Relaxed structures from a DFT study of these cases:
- O on As's site with added H near the interface of Al2O3 on As-terminated In0.5Ga0.5As(001)
- O on As's site near the interface of Al2O3 on As-terminated In0.5Ga0.5As(001)

They can include metastable forms and reference structures, such as a clean host or a free molecule. Learned potentials proposed many of the starting structures, and made any amorphous part.

A periodic cell (Al58As55Ga24H5In24O82, charge +1, net moment 1 μB), relaxed in r2SCAN:
248
Lattice="11.849 0 0 0 11.7451 0 -0.5169 -0.4714 31.2563" pbc="T T T"
As 0.891 0.704 0.205
As 4.122 4.693 0.213
As 8.091 7.724 0.244
As 7.957 2.06 0.269
As 10.608 4.797 0.394
H 5.23 5.71 0.44
As 0.632 6.465 0.505
As 3.431 9.319 0.634
As 9.574 9.678 0.636
In 11.769 2.721 1.547
In 5.76 8.698 1.538
Ga 2.608 11.436 1.588
Ga 8.498 -0.023 1.738
In 5.692 2.904 1.673
Ga 8.965 5.909 1.84
Ga 2.588 5.685 1.896
In 11.654 8.577 1.876
As 4.064 1.275 2.985
As 10.055 1.355 3.096
As 7.348 4.388 3.093
As 4.149 7.164 3.162
As 7.218 10.147 3.189
As 1.381 4.079 3.277
As 1.355 10.102 3.285
As 10.089 7.254 3.495
Ga 8.65 2.799 4.54
Ga 2.809 2.689 4.645
Ga 2.768 8.608 4.641
In 5.611 11.636 4.604
In 11.547 11.583 4.643
In 11.672 5.606 4.738
In 5.669 5.684 4.661
Ga 8.605 8.72 4.737
As 7.281 1.33 6.038
As 1.381 1.259 6.09
As 4.121 4.174 6.131
As 9.975 4.192 6.12
As 1.403 7.154 6.119
As 7.234 7.199 6.127
As 4.077 10.129 6.101
As 9.993 10.145 6.169
In 11.627 2.736 7.541
Ga 2.733 5.67 7.543
Ga 8.622 5.715 7.54
Ga 8.621 11.623 7.548
In 5.72 2.736 7.591
In 11.621 8.622 7.566
In 5.663 8.681 7.59
Ga 2.709 11.55 7.579
As 4.092 1.273 9.039
As 10.023 1.28 9.011
As 1.346 4.237 9.008
As 7.279 4.258 9.04
As 4.048 7.172 8.997
As 9.99 7.159 9.017
As 7.279 10.155 9.033
As 1.352 10.094 9.055
Ga 2.71 2.763 10.441
Ga 8.687 2.776 10.424
In 5.628 5.731 10.454
In 11.559 5.663 10.477
Ga 2.698 8.594 10.496
Ga 8.642 8.663 10.461
In 5.688 11.579 10.536
In 11.601 11.564 10.509
As 1.342 1.354 11.924
As 7.341 1.364 11.93
As 4.022 4.269 11.936
As 1.28 7.13 11.946
As 7.208 7.213 11.904
As 4.119 10.03 11.936
As 10.017 4.146 11.973
As 10.005 10.09 11.968
Ga 2.759 -0.159 13.248
Ga 8.486 5.609 13.212
In 5.729 2.87 13.297
Ga 8.698 -0.099 13.388
Ga 2.571 5.633 13.416
In -0.203 2.752 13.532
In 11.527 8.551 13.455
In 5.718 8.653 13.522
O 7.194 4.424 14.148
As 4.141 1.304 14.717
As 1.345 10.203 14.706
H 7.726 3.923 14.784
As 9.783 6.973 14.809
As 3.914 7.142 14.79
As 7.345 10.258 14.855
As 10.081 1.254 14.997
As 1.317 4.224 15.083
Ga 8.723 8.725 16.211
Ga 2.78 8.878 16.179
In 5.548 -0.193 16.331
Ga 2.737 2.529 16.342
In 11.448 5.747 16.427
In -0.128 11.479 16.509
In 5.074 5.939 16.747
Ga 9.495 2.209 17.225
As 0.679 7.958 17.403
As 6.515 7.994 17.509
As 4.57 3.569 17.625
As 2.088 0.557 17.683
As 10.562 9.437 17.812
As 4.566 9.601 17.804
H 8.089 -0.021 17.935
As 7.28 1.27 17.851
As 10.047 4.553 18.338
H 0.981 7.642 18.854
Al 3.083 3.966 19.412
O 9.691 -0.223 19.763
O 1.483 4.685 19.76
O 6.917 5.929 19.829
Al -0.094 3.797 19.912
Al 6.942 7.877 19.911
Al 1.603 1.062 19.998
O 0.05 2.008 19.963
Al 8.671 5.749 20.013
O 6.981 9.66 20.159
O 4.61 0.332 20.34
Al 7.478 1.747 20.278
O 2.833 2.449 20.42
O 8.792 7.529 20.414
Al 10.457 1.095 20.51
O 9.158 2.358 20.549
O 3.881 5.174 20.541
Al 8.404 10.688 20.511
O 6.078 2.785 20.743
Al 5.731 10.853 20.735
Al 4.493 1.927 20.831
Al 5.518 5.78 20.886
Al 2.188 5.852 21.042
O 7.221 0.169 21.066
O 5.49 7.551 21.092
O 1.185 -0.101 21.229
O 2.683 7.531 21.404
O 11.203 3.873 21.641
O 8.774 4.988 21.635
O 0.432 6.405 21.594
Al 9.887 8.266 21.674
O -0.258 8.914 21.819
O 9.174 9.89 21.887
Al 9.362 3.351 22.046
Al 4.176 8.342 22.03
O 4.796 10.049 22.064
O 10.553 0.794 22.293
Al 0.701 10.433 22.341
O 6.26 5.155 22.414
Al 1.126 7.879 22.373
O 4.366 2.691 22.515
Al 6.173 3.357 22.482
O 2.038 4.813 22.531
O 7.803 2.588 22.653
Al 0.223 5.033 22.659
Al 7.947 5.928 22.949
Al 2.758 3.309 22.963
O 9.332 7.182 23.001
O 1.988 9.425 23.011
Al 9.777 10.888 23.214
Al 11.444 1.905 23.362
O 1.282 2.476 23.385
Al 4.825 10.998 23.62
O 5.914 0.782 23.738
O 10.112 3.038 23.712
O 4.135 7.732 23.73
O -0.395 10.741 23.798
O 8.514 0.049 24.018
Al 7.506 1.498 24.018
O 1.259 7.337 24.082
O 3.568 0.534 24.161
O 7.123 7.111 24.218
O 6.109 3.179 24.321
O -0.37 5.199 24.344
O 8.321 4.881 24.414
O 6.178 10.054 24.404
Al 4.674 1.945 24.494
O 9.104 9.465 24.542
Al 8.849 7.746 24.631
Al 2.614 8.595 24.566
O 3.278 3.329 24.712
Al 5.434 7.213 24.798
Al 9.977 4.339 24.939
O 3.804 9.981 24.869
O -0.026 1.396 25.031
Al 7.769 10.476 24.987
Al 6.698 4.627 25.144
Al 1.516 2.37 25.294
O 5.153 5.513 25.304
Al 0.832 6.149 25.332
Al -0.118 -0.3 25.396
Al 3.049 -0.298 25.706
O 7.921 1.678 25.815
Al 3.648 4.656 25.882
O 1.38 10.735 25.925
O 2.478 5.901 25.955
O 9.608 6.965 25.955
Al 5.369 9.867 26.021
O 2.485 1.294 26.332
O 4.979 1.959 26.301
O 0.982 3.66 26.306
O 5.369 8.11 26.333
O 2.264 8.436 26.323
O 10.332 0.032 26.486
O 9.877 3.473 26.474
Al 9.56 1.675 26.608
O 7.159 10.273 26.62
Al 6.592 2.316 26.805
O 6.83 4.081 26.783
O 0.313 6.732 26.925
O 4.446 11.11 26.909
Al 10.59 7.564 27.264
O 11.168 9.257 27.268
Al 1.161 9.552 27.341
O 3.551 3.86 27.494
Al 2.164 6.984 27.496
Al 3.53 2.038 27.582
Al 1.121 3.653 28.034
Al 10.659 10.83 28.003
Al 5.232 7.622 28.062
Al 9.716 3.703 28.335
O 3.862 6.522 28.251
Al 7.735 10.011 28.281
O 9.413 1.923 28.382
Al 6.778 4.845 28.374
O 6.615 6.582 28.426
O 8.454 8.451 28.354
O 0.506 11.132 28.363
O 6.936 2.016 28.467
O 1.889 2.135 28.664
O -0.476 4.104 28.725
O 1.703 5.307 28.72
O 1.795 8.448 28.664
O 9.088 11.107 28.749
Al 4.784 11.213 28.678
O 8.487 4.914 28.772
O 10.362 6.757 28.849
O 4.725 9.154 28.806
O 4.491 1.333 28.932
Al 3.645 4.898 29.013
O 6.582 11.156 29.038
Al 8.462 6.852 29.103
Al 8.037 0.795 29.237
O 3.006 11.04 29.213
O 5.457 4.1 29.258
Al 1.576 0.453 29.368
Al -0.064 5.743 29.357
Al 3.076 9.274 29.597
Al 5.701 2.354 29.736
H 9.492 9.411 30.467

A periodic cell (Al58As55Ga24H5In24O82), relaxed in r2SCAN:
248
Lattice="11.849 0 0 0 11.7451 0 -0.5169 -0.4714 31.2563" pbc="T T T"
As 0.919 0.738 0.211
As 7.946 2.076 0.246
As 4.134 4.712 0.203
As 8.108 7.744 0.247
As 10.64 4.832 0.395
H 5.241 5.735 0.404
As 0.663 6.5 0.5
As 3.458 9.352 0.632
As 9.592 9.702 0.638
In 11.794 2.753 1.559
In 5.779 8.721 1.557
Ga 2.635 11.468 1.597
Ga 8.516 0.005 1.75
In 5.712 2.942 1.687
Ga 8.99 5.937 1.846
Ga 2.615 5.712 1.903
In 11.678 8.609 1.888
As 4.091 1.307 3.001
As 10.075 1.39 3.108
As 7.376 4.423 3.11
As 4.175 7.19 3.18
As 7.241 10.174 3.206
As 1.406 4.112 3.293
As 1.382 10.137 3.298
As 10.114 7.28 3.504
Ga 8.677 2.836 4.573
In 5.64 11.671 4.63
Ga 2.838 2.723 4.671
In 5.702 5.721 4.697
Ga 2.796 8.643 4.667
In 11.576 11.623 4.667
In 11.698 5.639 4.765
Ga 8.635 8.746 4.762
As 1.414 1.296 6.12
As 7.304 1.37 6.066
As 1.427 7.189 6.142
As 4.108 10.163 6.129
As 4.152 4.204 6.16
As 10.005 4.232 6.158
As 7.267 7.236 6.169
As 10.022 10.176 6.186
Ga 8.653 -0.087 7.573
In 5.75 2.774 7.646
In 11.668 2.781 7.587
Ga 2.759 5.707 7.577
Ga 8.649 5.75 7.606
In 5.703 8.732 7.642
In 11.652 8.66 7.605
Ga 2.745 11.587 7.623
As 10.073 1.295 9.029
As 4.066 7.221 9.019
As 4.121 1.304 9.095
As 1.389 4.277 9.057
As 7.313 4.284 9.098
As 10.024 7.218 9.072
As 1.384 10.132 9.096
As 7.307 10.228 9.08
Ga 2.751 2.799 10.522
Ga 8.737 2.761 10.467
In 11.604 5.717 10.531
In 5.62 5.768 10.491
Ga 8.672 8.743 10.523
In 5.726 -0.103 10.635
In 11.645 -0.143 10.57
Ga 2.733 8.64 10.552
As 7.244 7.256 11.892
As 1.361 1.393 12.005
As 7.356 1.444 12.021
As 10.054 4.177 11.976
As 4.101 4.252 12.007
As 1.339 7.165 12.014
As 4.154 10.064 12.003
As 10.029 10.186 12.06
Ga 8.288 5.434 13.18
Ga 2.855 -0.065 13.334
In 6.203 3.393 13.432
Ga 8.718 0.028 13.505
Ga 2.672 5.649 13.455
In 11.545 8.582 13.497
In -0.217 2.805 13.599
In 5.745 8.625 13.557
As 4.337 1.468 14.643
As 9.73 6.921 14.747
As 1.418 10.226 14.753
As 4.084 7.011 14.917
As 7.392 10.256 14.868
As 1.387 4.233 15.116
As 10.029 1.45 15.2
H 7.974 4.99 15.691
Ga 8.758 8.69 16.204
Ga 2.859 8.806 16.192
In 5.556 -0.186 16.271
Ga 2.824 2.471 16.318
O 7.464 4.388 16.26
In 11.451 5.764 16.366
In -0.108 -0.233 16.546
Ga 8.658 2.967 16.808
In 5.519 5.646 16.759
As 0.704 7.94 17.394
As 6.577 7.97 17.495
As 2.123 0.555 17.731
H 8.392 0.272 17.762
As 7.262 1.279 17.841
As 4.55 3.43 17.776
As 10.595 9.423 17.799
As 4.634 9.597 17.799
As 10.044 4.544 18.305
H 0.974 7.577 18.842
Al 3.023 3.958 19.445
O 9.651 -0.246 19.753
O 1.431 4.678 19.761
O 6.895 5.906 19.821
Al -0.129 3.753 19.885
Al 6.932 7.864 19.894
Al 1.6 1.052 20.043
O 0.027 1.968 19.954
Al 8.649 5.723 19.988
Al 7.49 1.736 20.247
O 6.959 9.641 20.165
O 4.572 0.365 20.317
O 8.784 7.5 20.406
Al 10.438 1.055 20.505
O 9.163 2.335 20.536
Al 8.369 10.672 20.517
O 2.763 2.493 20.62
O 3.845 5.175 20.553
O 6.122 2.806 20.718
Al 5.677 10.848 20.665
Al 4.518 1.982 20.75
Al 5.495 5.766 20.88
O 7.178 0.163 21.025
Al 2.154 5.854 21.043
O 5.474 7.535 21.081
O 1.164 -0.117 21.253
O 2.655 7.532 21.403
O 11.177 3.864 21.61
O 8.762 4.969 21.614
O 0.407 6.4 21.6
Al 9.868 8.25 21.664
O -0.283 8.905 21.833
O 9.15 9.871 21.887
Al 9.359 3.334 22.026
Al 4.162 8.335 22.01
O 4.763 10.049 22.025
O 10.532 0.751 22.286
O 6.257 5.147 22.407
Al 1.102 7.868 22.383
Al 0.676 10.417 22.358
O 4.424 2.672 22.492
Al 6.191 3.345 22.466
O 2.013 4.778 22.505
O 7.811 2.564 22.647
Al 0.21 5.003 22.638
Al 2.735 3.217 22.772
Al 7.943 5.912 22.929
O 9.314 7.17 22.993
O 1.96 9.412 23.025
Al 9.76 10.858 23.221
Al 11.431 1.863 23.345
O 1.262 2.434 23.318
Al 4.815 10.988 23.589
O 10.114 3.011 23.689
O 4.124 7.728 23.714
O 5.911 0.758 23.751
O 11.436 10.73 23.816
O 8.498 0.032 24.015
Al 7.496 1.487 24.016
O 3.553 0.525 24.121
O 1.252 7.313 24.083
O 7.112 7.08 24.223
O 6.127 3.164 24.312
O -0.385 5.181 24.322
Al 4.657 1.948 24.443
O 8.326 4.865 24.392
O 6.159 10.02 24.375
O 9.083 9.447 24.535
O 3.246 3.306 24.624
Al 8.833 7.726 24.627
Al 2.602 8.579 24.56
Al 5.416 7.195 24.782
Al 9.974 4.31 24.913
O 3.79 9.976 24.85
O -0.016 1.401 25.019
Al 7.741 10.457 24.966
Al 6.695 4.63 25.116
Al 1.54 2.389 25.222
O 5.136 5.491 25.269
Al 0.836 6.101 25.319
Al -0.115 -0.289 25.399
Al 3.04 -0.293 25.676
O 7.916 1.67 25.81
Al 3.624 4.624 25.814
O 2.492 5.903 25.936
O 1.377 10.739 25.93
O 9.594 6.961 25.956
Al 5.344 9.855 25.995
O 0.994 3.683 26.246
O 2.477 1.303 26.29
O 4.96 1.972 26.265
O 5.35 8.097 26.315
O 2.259 8.437 26.318
O 10.332 0.035 26.482
O 9.876 3.461 26.456
Al 9.547 1.669 26.604
O 7.133 10.261 26.601
Al 6.575 2.325 26.774
O 6.833 4.09 26.76
O 0.316 6.714 26.903
O 4.436 11.115 26.881
Al 10.603 7.549 27.246
O 11.164 9.248 27.261
Al 1.158 9.553 27.338
Al 3.519 2.038 27.543
O 3.533 3.858 27.453
Al 2.164 6.98 27.477
Al 1.119 3.658 27.983
Al 5.225 7.619 28.049
Al 10.645 10.82 27.992
O 3.854 6.525 28.245
Al 9.71 3.706 28.314
Al 7.713 10.015 28.264
O 9.399 1.929 28.375
O 6.918 2.018 28.437
Al 6.773 4.846 28.354
O 6.609 6.582 28.419
O 8.433 8.46 28.36
O 0.487 11.128 28.366
O 1.872 2.134 28.621
Al 4.769 11.217 28.65
O 11.371 4.102 28.69
O 1.699 5.298 28.698
O 1.79 8.443 28.658
O 9.07 11.112 28.726
O 8.481 4.913 28.762
O 10.361 6.755 28.836
O 4.719 9.157 28.783
O 4.473 1.337 28.904
Al 3.636 4.892 28.98
O 6.565 11.165 29.018
Al 8.459 6.858 29.097
Al 8.019 0.803 29.217
O 5.441 4.098 29.222
O 2.992 11.039 29.184
Al 1.567 0.459 29.349
Al -0.069 5.732 29.355
Al 3.073 9.275 29.585
Al 5.687 2.354 29.711
H 9.509 9.435 30.469

A periodic cell (Al58As55Ga24H5In24O82, charge +2), relaxed in HSE06:
248
Lattice="11.849 0 0 0 11.7451 0 -0.5169 -0.4714 31.2563" pbc="T T T"
As 0.899 0.718 0.219
As 4.149 4.723 0.22
As 7.961 2.074 0.263
As 8.108 7.747 0.268
As 10.642 4.835 0.4
H 5.252 5.75 0.422
As 0.653 6.496 0.499
As 3.444 9.329 0.646
As 9.586 9.693 0.645
In 11.796 2.753 1.54
In 5.785 8.728 1.53
Ga 2.638 11.466 1.582
Ga 8.516 0.003 1.738
In 5.706 2.934 1.664
Ga 2.613 5.723 1.892
Ga 8.995 5.939 1.85
In 11.682 8.609 1.862
As 4.094 1.304 2.992
As 10.08 1.391 3.094
As 7.367 4.414 3.085
As 4.182 7.2 3.163
As 7.234 10.176 3.191
As 1.399 4.116 3.275
As 1.379 10.131 3.28
As 10.128 7.292 3.498
Ga 8.673 2.841 4.533
Ga 2.829 2.721 4.641
Ga 2.795 8.642 4.64
In 11.578 11.619 4.629
In 5.637 11.662 4.606
In 11.709 5.648 4.737
In 5.706 5.719 4.654
Ga 8.638 8.763 4.732
As 7.298 1.373 6.038
As 1.403 1.288 6.1
As 4.156 4.209 6.125
As 10.007 4.241 6.121
As 1.435 7.19 6.135
As 7.266 7.239 6.128
As 4.107 10.16 6.117
As 10.029 10.191 6.172
Ga 8.654 -0.06 7.535
In 11.64 2.768 7.528
Ga 2.784 5.707 7.543
Ga 8.671 5.78 7.541
In 5.727 2.76 7.59
In 5.69 8.704 7.592
In 11.659 8.672 7.562
Ga 2.736 11.583 7.592
As 10.051 1.326 9.034
As 1.378 4.258 8.988
As 7.304 4.301 9.014
As 4.102 7.189 9.032
As 10.036 7.232 9.049
As 7.303 10.217 9.014
As 4.119 1.304 9.077
As 1.379 10.129 9.082
Ga 8.691 2.845 10.403
In 11.653 5.726 10.446
In 11.63 -0.137 10.524
Ga 2.7 2.788 10.456
In 5.696 5.734 10.47
Ga 2.743 8.624 10.508
Ga 8.693 8.793 10.457
In 5.727 -0.149 10.553
As 10.104 4.173 11.948
As 4.041 4.301 11.943
As 7.238 7.321 11.878
As 1.339 1.384 11.986
As 7.399 1.411 11.968
As 1.341 7.161 11.984
As 4.159 10.046 11.969
As 10.036 10.194 12.043
Ga 8.935 6.011 12.938
In 5.428 2.522 13.162
Ga 2.717 11.536 13.275
Ga 8.744 0.014 13.521
Ga 2.643 5.678 13.476
In 11.603 8.629 13.453
In -0.204 2.781 13.616
In 5.726 8.664 13.586
As 4.054 1.17 14.833
As 1.364 10.193 14.793
As 4.083 7.032 14.905
As 9.886 7.066 14.871
As 7.366 10.291 14.88
As 1.356 4.254 15.113
As 10.014 1.456 15.191
H 8.106 5.125 15.684
O 7.512 4.43 15.999
Ga 2.86 8.807 16.207
Ga 8.731 8.791 16.269
In 5.612 -0.218 16.42
Ga 2.708 2.537 16.404
In 11.525 5.767 16.487
In -0.15 -0.211 16.561
Ga 8.617 3.028 16.734
In 5.512 5.661 16.71
As 0.714 7.982 17.44
As 6.582 7.956 17.505
As 2.087 0.533 17.713
As 4.564 3.452 17.701
H 8.423 0.376 17.77
As 4.634 9.538 17.826
As 10.597 9.46 17.846
As 7.265 1.353 17.869
As 10.03 4.534 18.305
H 0.999 7.672 18.894
Al 3.052 3.937 19.439
O 9.644 -0.232 19.745
O 1.449 4.656 19.754
O 6.894 5.911 19.828
O 0.021 1.96 19.944
Al -0.113 3.741 19.906
Al 6.934 7.861 19.923
Al 1.584 1.03 20.031
Al 8.644 5.731 20.015
O 6.965 9.642 20.169
O 4.593 0.316 20.325
Al 7.476 1.752 20.328
O 8.786 7.502 20.411
Al 10.433 1.06 20.519
O 9.16 2.349 20.535
O 2.796 2.426 20.471
O 3.855 5.161 20.538
Al 8.381 10.674 20.524
O 6.058 2.775 20.741
Al 5.703 10.832 20.732
Al 4.479 1.911 20.82
Al 5.494 5.763 20.89
O 7.192 0.153 21.043
Al 2.166 5.832 21.048
O 5.474 7.532 21.091
O 1.146 -0.139 21.24
O 2.667 7.51 21.41
O 11.183 3.861 21.618
O 8.758 4.966 21.626
O 0.424 6.377 21.598
Al 9.863 8.244 21.684
O -0.284 8.877 21.839
O 9.164 9.873 21.884
Al 9.357 3.331 22.038
Al 4.159 8.322 22.036
O 4.774 10.032 22.063
O 10.533 0.768 22.292
O 6.247 5.131 22.408
Al 1.111 7.849 22.385
Al 0.666 10.399 22.358
O 4.362 2.664 22.512
Al 6.154 3.334 22.482
O 2.023 4.776 22.517
O 7.785 2.546 22.618
Al 0.217 4.998 22.656
Al 2.742 3.268 22.941
Al 7.93 5.897 22.951
O 9.289 7.165 22.999
O 1.957 9.396 23.02
Al 9.743 10.835 23.247
Al 11.428 1.866 23.363
O 1.259 2.456 23.374
Al 4.803 10.975 23.627
O 5.898 0.759 23.742
O 10.103 3.013 23.694
O 4.12 7.716 23.733
O 11.426 10.723 23.813
O 8.485 0.027 24.022
Al 7.485 1.483 24.016
O 1.251 7.299 24.085
O 3.556 0.511 24.161
O 7.1 7.061 24.237
O 6.117 3.152 24.315
O -0.381 5.171 24.339
O 8.316 4.85 24.404
O 6.148 10.029 24.41
Al 4.659 1.922 24.492
O 9.06 9.446 24.527
Al 8.816 7.723 24.635
Al 2.592 8.569 24.57
O 3.261 3.305 24.695
Al 5.407 7.183 24.806
Al 9.97 4.304 24.927
O 3.778 9.959 24.872
O -0.029 1.379 25.028
Al 7.731 10.461 24.991
Al 6.685 4.617 25.134
Al 1.509 2.357 25.284
O 5.129 5.48 25.292
Al 0.823 6.115 25.339
Al -0.127 -0.311 25.407
Al 3.034 -0.314 25.707
O 7.907 1.664 25.811
Al 3.623 4.628 25.874
O 1.365 10.726 25.94
O 2.471 5.887 25.96
O 9.594 6.971 25.956
Al 5.341 9.84 26.026
O 2.476 1.282 26.322
O 4.964 1.955 26.294
O 0.984 3.652 26.293
O 5.346 8.083 26.336
O 2.232 8.42 26.321
O 10.326 0.028 26.492
O 9.868 3.449 26.464
Al 9.537 1.659 26.614
O 7.132 10.247 26.621
Al 6.578 2.315 26.792
O 6.823 4.078 26.775
O 0.302 6.708 26.929
O 4.43 11.096 26.904
Al 10.585 7.548 27.262
O 11.154 9.244 27.273
Al 1.144 9.538 27.349
O 3.532 3.843 27.49
Al 2.154 6.973 27.494
Al 3.513 2.024 27.576
Al 1.116 3.641 28.023
Al 10.644 10.817 28.003
Al 5.218 7.604 28.07
Al 9.704 3.695 28.324
O 3.846 6.51 28.257
Al 7.713 10.002 28.283
O 9.393 1.919 28.382
Al 6.767 4.833 28.372
O 6.6 6.567 28.445
O 8.427 8.446 28.377
O 0.487 11.112 28.379
O 6.921 2.004 28.451
O 1.876 2.117 28.652
O 11.362 4.09 28.71
O 1.693 5.282 28.725
O 1.792 8.437 28.663
O 9.07 11.101 28.738
Al 4.771 11.204 28.67
O 8.474 4.901 28.772
O 10.346 6.745 28.844
O 4.718 9.142 28.803
O 4.477 1.321 28.926
Al 3.627 4.883 29.005
O 6.567 11.153 29.037
Al 8.449 6.845 29.107
Al 8.018 0.787 29.226
O 5.444 4.081 29.246
O 2.997 11.028 29.21
Al -0.079 5.727 29.349
Al 1.566 0.439 29.365
Al 3.071 9.265 29.594
Al 5.691 2.341 29.716
H 9.482 9.428 30.471

A periodic cell (Al58As55Ga24H5In24O82, charge +2), relaxed in HSE06:
248
Lattice="11.849 0 0 0 11.7451 0 -0.5169 -0.4714 31.2563" pbc="T T T"
As 0.883 0.713 0.211
As 4.141 4.719 0.223
As 7.96 2.071 0.269
As 8.092 7.744 0.261
As 10.625 4.823 0.398
H 5.245 5.744 0.434
As 0.635 6.487 0.508
As 3.423 9.321 0.644
As 9.569 9.687 0.648
In 11.779 2.743 1.543
In 5.761 8.725 1.536
Ga 2.616 11.458 1.583
Ga 8.501 -0.005 1.746
In 5.691 2.924 1.672
Ga 8.971 5.927 1.843
Ga 2.595 5.715 1.895
In 11.66 8.601 1.87
As 4.071 1.299 2.987
As 10.063 1.383 3.097
As 7.348 4.405 3.089
As 4.158 7.194 3.164
As 7.213 10.169 3.192
As 1.379 4.109 3.275
As 1.357 10.127 3.28
As 10.1 7.279 3.492
Ga 8.654 2.828 4.542
Ga 2.811 2.717 4.643
Ga 2.769 8.636 4.641
In 11.554 11.61 4.636
In 5.614 11.662 4.605
In 11.677 5.636 4.735
In 5.678 5.711 4.655
Ga 8.61 8.746 4.733
As 7.276 1.361 6.044
As 1.38 1.288 6.093
As 4.128 4.207 6.13
As 9.98 4.232 6.126
As 1.397 7.186 6.125
As 7.235 7.226 6.129
As 4.08 10.162 6.107
As 9.999 10.177 6.167
Ga 8.623 -0.089 7.544
In 11.628 2.77 7.531
Ga 2.738 5.704 7.539
In 5.719 2.772 7.592
Ga 8.627 5.757 7.55
In 5.668 8.713 7.582
In 11.621 8.659 7.564
Ga 2.713 11.587 7.585
As 10.032 1.315 9.011
As 1.342 4.27 9.004
As 7.28 4.289 9.049
As 4.052 7.213 8.999
As 9.991 7.217 9.04
As 7.276 10.191 9.036
As 4.097 1.315 9.058
As 1.346 10.132 9.064
Ga 2.698 2.805 10.447
Ga 8.698 2.807 10.424
In 5.636 5.775 10.441
In 5.696 -0.133 10.538
In 11.602 -0.137 10.509
In 11.57 5.708 10.461
Ga 2.7 8.636 10.495
Ga 8.64 8.728 10.485
As 1.325 1.395 11.949
As 4.019 4.327 11.929
As 1.273 7.175 11.948
As 7.199 7.26 11.912
As 4.119 10.077 11.946
As 7.348 1.4 11.951
As 10.032 4.194 11.967
As 10.007 10.176 12.015
Ga 8.482 5.646 13.193
Ga 2.758 -0.114 13.259
In 5.704 2.906 13.266
Ga 2.578 5.69 13.412
In 11.517 8.587 13.448
Ga 8.669 -0.042 13.454
In -0.194 2.837 13.539
In 5.707 8.694 13.521
O 7.251 4.391 14.113
H 7.861 3.78 14.543
As 4.155 1.342 14.726
As 1.329 10.234 14.702
As 9.782 7.008 14.805
As 3.908 7.199 14.807
As 7.344 10.273 14.888
As 10.115 1.36 15.119
As 1.347 4.264 15.091
Ga 8.726 8.736 16.231
Ga 2.773 8.933 16.196
In 5.558 -0.168 16.321
Ga 2.75 2.555 16.352
In 11.474 5.791 16.38
In -0.087 11.471 16.549
In 5.042 5.974 16.757
Ga 9.14 2.526 17.039
As 0.663 7.984 17.414
As 6.493 8.021 17.511
As 4.584 3.595 17.628
As 2.125 0.554 17.685
As 10.56 9.457 17.83
As 4.578 9.653 17.814
H 8.223 0.154 17.903
As 7.241 1.323 17.944
As 10.08 4.524 18.291
H 0.96 7.65 18.861
Al 3.086 3.942 19.422
O 9.677 -0.222 19.762
O 1.481 4.656 19.757
O 6.902 5.911 19.812
O 0.05 1.968 19.942
Al -0.072 3.746 19.921
Al 6.936 7.864 19.907
Al 1.608 1.022 20.002
Al 8.641 5.711 20.012
O 6.989 9.643 20.171
O 4.618 0.308 20.357
Al 7.501 1.76 20.431
O 2.834 2.416 20.413
O 8.808 7.484 20.387
Al 10.475 1.059 20.542
O 9.199 2.352 20.543
O 3.875 5.157 20.541
Al 8.408 10.675 20.523
O 6.05 2.776 20.751
Al 5.732 10.826 20.756
Al 4.483 1.898 20.851
Al 5.51 5.764 20.882
Al 2.189 5.829 21.049
O 7.22 0.139 21.085
O 5.49 7.531 21.09
O 1.152 -0.139 21.218
O 2.686 7.509 21.407
O 11.206 3.868 21.627
O 8.766 4.96 21.625
O 0.441 6.378 21.591
Al 9.88 8.234 21.667
O -0.269 8.875 21.826
O 9.184 9.862 21.881
Al 9.384 3.336 22.044
Al 4.176 8.318 22.041
O 4.793 10.023 22.075
O 10.561 0.779 22.308
Al 0.675 10.402 22.347
O 6.259 5.135 22.402
Al 1.128 7.854 22.375
O 4.353 2.672 22.526
Al 6.151 3.343 22.487
O 2.04 4.786 22.527
O 7.786 2.526 22.58
Al 0.234 5.011 22.665
Al 2.752 3.291 22.989
Al 7.936 5.898 22.951
O 9.295 7.166 22.989
O 1.969 9.401 23.012
Al 9.748 10.81 23.261
Al 11.439 1.876 23.383
O 1.27 2.469 23.397
Al 4.812 10.974 23.634
O 5.904 0.763 23.736
O 10.106 3.02 23.702
O 4.13 7.713 23.736
O 11.436 10.713 23.811
O 8.495 0.025 24.018
Al 7.493 1.482 24.011
O 1.26 7.303 24.076
O 3.566 0.511 24.17
O 7.109 7.063 24.235
O 6.139 3.151 24.31
O -0.371 5.176 24.343
O 8.322 4.848 24.401
O 6.159 10.036 24.418
Al 4.67 1.919 24.505
O 9.066 9.446 24.527
Al 8.825 7.721 24.629
Al 2.6 8.573 24.57
O 3.28 3.31 24.721
Al 5.417 7.183 24.811
Al 9.978 4.316 24.94
O 3.788 9.958 24.875
O -0.02 1.372 25.038
Al 7.742 10.467 25
Al 6.697 4.614 25.143
Al 1.513 2.349 25.308
O 5.142 5.478 25.297
Al 0.829 6.133 25.339
Al -0.122 -0.321 25.409
Al 3.044 -0.318 25.716
O 7.916 1.663 25.807
Al 3.635 4.635 25.896
O 9.606 6.964 25.945
O 1.374 10.721 25.935
O 2.473 5.884 25.961
Al 5.353 9.839 26.034
O 2.49 1.277 26.334
O 4.979 1.955 26.3
O 0.986 3.643 26.309
O 5.356 8.082 26.339
O 2.237 8.414 26.318
O 10.328 0.023 26.49
O 9.872 3.451 26.47
Al 9.545 1.659 26.619
O 7.144 10.244 26.628
Al 6.591 2.308 26.802
O 6.831 4.072 26.781
O 0.303 6.716 26.925
O 4.441 11.094 26.908
Al 10.582 7.55 27.264
O 11.158 9.245 27.268
Al 1.149 9.534 27.347
O 3.54 3.843 27.504
Al 2.154 6.969 27.501
Al 3.521 2.023 27.591
Al 1.121 3.641 28.038
Al 10.651 10.816 28.006
Al 5.221 7.602 28.074
Al 9.71 3.691 28.338
O 3.851 6.505 28.255
Al 7.726 9.995 28.289
O 9.402 1.914 28.385
Al 6.773 4.832 28.378
O 6.605 6.567 28.441
O 8.446 8.438 28.362
O 0.496 11.111 28.371
O 6.932 1.997 28.458
O 1.885 2.117 28.662
O 11.368 4.087 28.721
O 1.694 5.29 28.726
O 1.796 8.437 28.66
O 9.079 11.096 28.743
Al 4.778 11.2 28.677
O 8.479 4.901 28.773
O 10.351 6.74 28.844
O 4.719 9.139 28.805
O 4.489 1.318 28.932
Al 3.635 4.884 29.019
O 6.575 11.142 29.042
Al 8.455 6.843 29.114
Al 8.026 0.78 29.239
O 3.002 11.029 29.211
O 5.453 4.079 29.253
Al 1.569 0.437 29.37
Al -0.079 5.725 29.362
Al 3.071 9.265 29.598
Al 5.702 2.338 29.727
H 9.469 9.433 30.477
